Relaxed crystal structures

AgPbF4 (I4/mcm), relaxed in r2SCAN:
{"group": "I4/mcm", "cell": {"a": 5.795, "c": 11.32}, "sites": [["Ag", "4d", 0, 0.5, 0], ["Pb", "4a", 0, 0, 0.25], ["F", "16l", 0.187, 0.687, 0.127]]}

PbCdF4 (I41/amd), relaxed in r2SCAN:
{"group": "I4_1/amd", "origin": 2, "cell": {"a": 5.686, "c": 11.145}, "sites": [["Cd", "4a", 0, 0.75, 0.125], ["Pb", "4b", 0, 0.25, 0.375], ["F", "16f", 0.2279, 0, 0]]}

CdFeF4 (I41/amd), relaxed in r2SCAN:
{"group": "I4_1/amd", "origin": 2, "cell": {"a": 5.219, "c": 10.459}, "sites": [["Fe", "4a", 0, 0.75, 0.125], ["Cd", "4b", 0, 0.25, 0.375], ["F", "16f", 0.235, 0, 0]]}

NaScF4 (I41/amd), relaxed in r2SCAN:
{"group": "I4_1/amd", "origin": 2, "cell": {"a": 5.202, "c": 10.09}, "sites": [["Sc", "4a", 0, 0.75, 0.125], ["Na", "4b", 0, 0.25, 0.375], ["F", "16f", 0.2249, 0, 0]]}

NaInF4 (I41/amd), relaxed in r2SCANh:
{"group": "I4_1/amd", "origin": 2, "cell": {"a": 5.264, "c": 10.269}, "sites": [["In", "4a", 0, 0.75, 0.125], ["Na", "4b", 0, 0.25, 0.375], ["F", "16f", 0.2289, 0, 0]]}
